Relaxed structures: monolayer Bi2Se3 on Ta2Se

The learned potential PET-MAD placed the sheet on the contact. DFT then relaxed the sheet and the contact's outer planes.

The sheet on a slab of the contact (Bi24Se66Ta60), relaxed in r2SCAN+rVV10:
150
Lattice="0 14.3049 0 -12.3884 -7.1525 0 0 0 31.3376" pbc="T T F"
Se -9.911 -2.384 6.992
Se -4.955 -2.384 6.992
Se -7.433 0 6.992
Se -2.478 0 6.992
Se -9.911 2.384 6.992
Se -4.955 2.384 6.992
Se 0 2.384 6.992
Se -7.433 4.768 6.992
Se -2.478 4.768 6.992
Se -9.911 7.152 6.992
Se -4.955 7.152 6.992
Se 0 7.152 6.992
Se -7.433 9.537 6.992
Se -2.478 9.537 6.992
Se 0 11.921 6.992
Ta -9.911 -4.768 8.192
Ta -7.433 -2.384 8.192
Ta -9.911 0 8.192
Ta -4.955 0 8.192
Ta 0 0 8.192
Ta -7.433 2.384 8.192
Ta -2.478 2.384 8.192
Ta -9.911 4.768 8.192
Ta -4.955 4.768 8.192
Ta 0 4.768 8.192
Ta -7.433 7.152 8.192
Ta -2.478 7.152 8.192
Ta -4.955 9.537 8.192
Ta 0 9.537 8.192
Ta -2.478 11.921 8.192
Ta -9.911 -2.384 9.792
Ta -4.955 -2.384 9.792
Ta -7.433 0 9.792
Ta -2.478 0 9.792
Ta -9.911 2.384 9.792
Ta -4.955 2.384 9.792
Ta 0 2.384 9.792
Ta -7.433 4.768 9.792
Ta -2.478 4.768 9.792
Ta -9.911 7.152 9.792
Ta -4.955 7.152 9.792
Ta 0 7.152 9.792
Ta -7.433 9.537 9.792
Ta -2.478 9.537 9.792
Ta 0 11.921 9.792
Ta -9.907 -4.769 11.283
Ta -12.384 -2.384 11.272
Ta -7.427 -2.384 11.284
Ta -9.908 0 11.284
Ta -4.954 -0.001 11.289
Ta -0.002 -0.001 11.289
Ta -7.437 2.384 11.282
Ta -2.478 2.383 11.278
Ta -9.917 4.769 11.284
Ta -4.959 4.768 11.272
Ta -7.436 7.153 11.284
Ta -2.478 7.153 11.281
Ta -4.953 9.537 11.289
Ta -0.002 9.537 11.289
Ta -2.478 11.921 11.29
Ta -12.381 -4.773 12.883
Ta -9.89 -2.383 12.882
Ta -4.943 -2.383 12.9
Ta -12.382 0.004 12.885
Ta -7.424 0.001 12.893
Ta -2.478 -0.001 12.899
Ta -9.922 2.383 12.892
Ta -4.963 2.38 12.883
Ta -7.453 4.77 12.882
Ta -2.477 4.771 12.87
Ta -9.92 7.154 12.893
Ta -4.961 7.157 12.885
Ta -7.421 9.535 12.892
Ta -2.477 9.537 12.897
Ta -0.012 11.922 12.9
Se -12.373 -2.385 14.049
Se -4.97 4.767 14.049
Se -9.897 -4.761 14.079
Se -7.409 -2.385 14.08
Se -9.9 -0.005 14.086
Se -4.949 0.009 14.1
Se -0.006 0.009 14.1
Se -7.446 2.391 14.079
Se -2.477 2.399 14.067
Se -9.934 4.768 14.08
Se -7.443 7.147 14.086
Se -2.477 7.139 14.077
Se -4.948 9.53 14.098
Se -0.007 9.53 14.097
Se -2.478 11.921 14.098
Se -10.749 -5.867 17.323
Se -8.724 -2.275 17.321
Se -4.566 -2.284 17.281
Se -10.741 1.31 17.323
Se -6.602 1.286 17.323
Se -2.481 1.271 17.329
Se -8.627 4.878 17.321
Se -6.61 8.463 17.323
Se -2.481 8.471 17.33
Se -0.396 12.021 17.281
Se -4.518 4.884 17.374
Se -0.445 4.884 17.374
Bi -8.687 -4.663 18.882
Bi -10.749 -1.076 18.904
Bi -6.618 -1.097 18.869
Bi -2.481 -1.106 18.859
Bi -8.664 2.49 18.882
Bi -4.54 2.475 18.905
Bi -0.423 2.476 18.905
Bi -10.733 6.056 18.869
Bi -6.602 6.076 18.905
Bi -2.481 6.087 18.932
Bi -4.552 9.658 18.875
Bi -0.411 9.658 18.875
Se -10.749 -3.468 20.81
Se -6.622 -3.471 20.814
Se -8.67 0.109 20.809
Se -4.545 0.085 20.791
Se -0.418 0.085 20.791
Se -10.729 3.682 20.814
Se -6.602 3.684 20.81
Se -2.481 3.683 20.815
Se -8.68 7.262 20.81
Se -4.55 7.283 20.841
Se -0.413 7.282 20.841
Se -2.481 10.831 20.823
Bi -10.743 -5.857 22.757
Bi -8.678 -2.276 22.76
Bi -4.547 -2.286 22.756
Bi -10.735 1.304 22.766
Bi -6.607 1.295 22.757
Bi -2.481 1.29 22.756
Bi -8.672 4.876 22.76
Bi -4.545 4.883 22.769
Bi -0.417 4.883 22.769
Bi -6.615 8.457 22.766
Bi -2.481 8.46 22.772
Bi -0.414 12.019 22.756
Se -8.694 -4.658 24.312
Se -10.74 -1.083 24.316
Se -6.613 -1.085 24.308
Se -2.481 -1.09 24.306
Se -8.656 2.494 24.312
Se -4.538 2.484 24.305
Se -0.424 2.484 24.305
Se -10.737 6.067 24.308
Se -6.611 6.069 24.316
Se -2.481 6.067 24.321
Se -4.556 9.65 24.322
Se -0.405 9.65 24.322
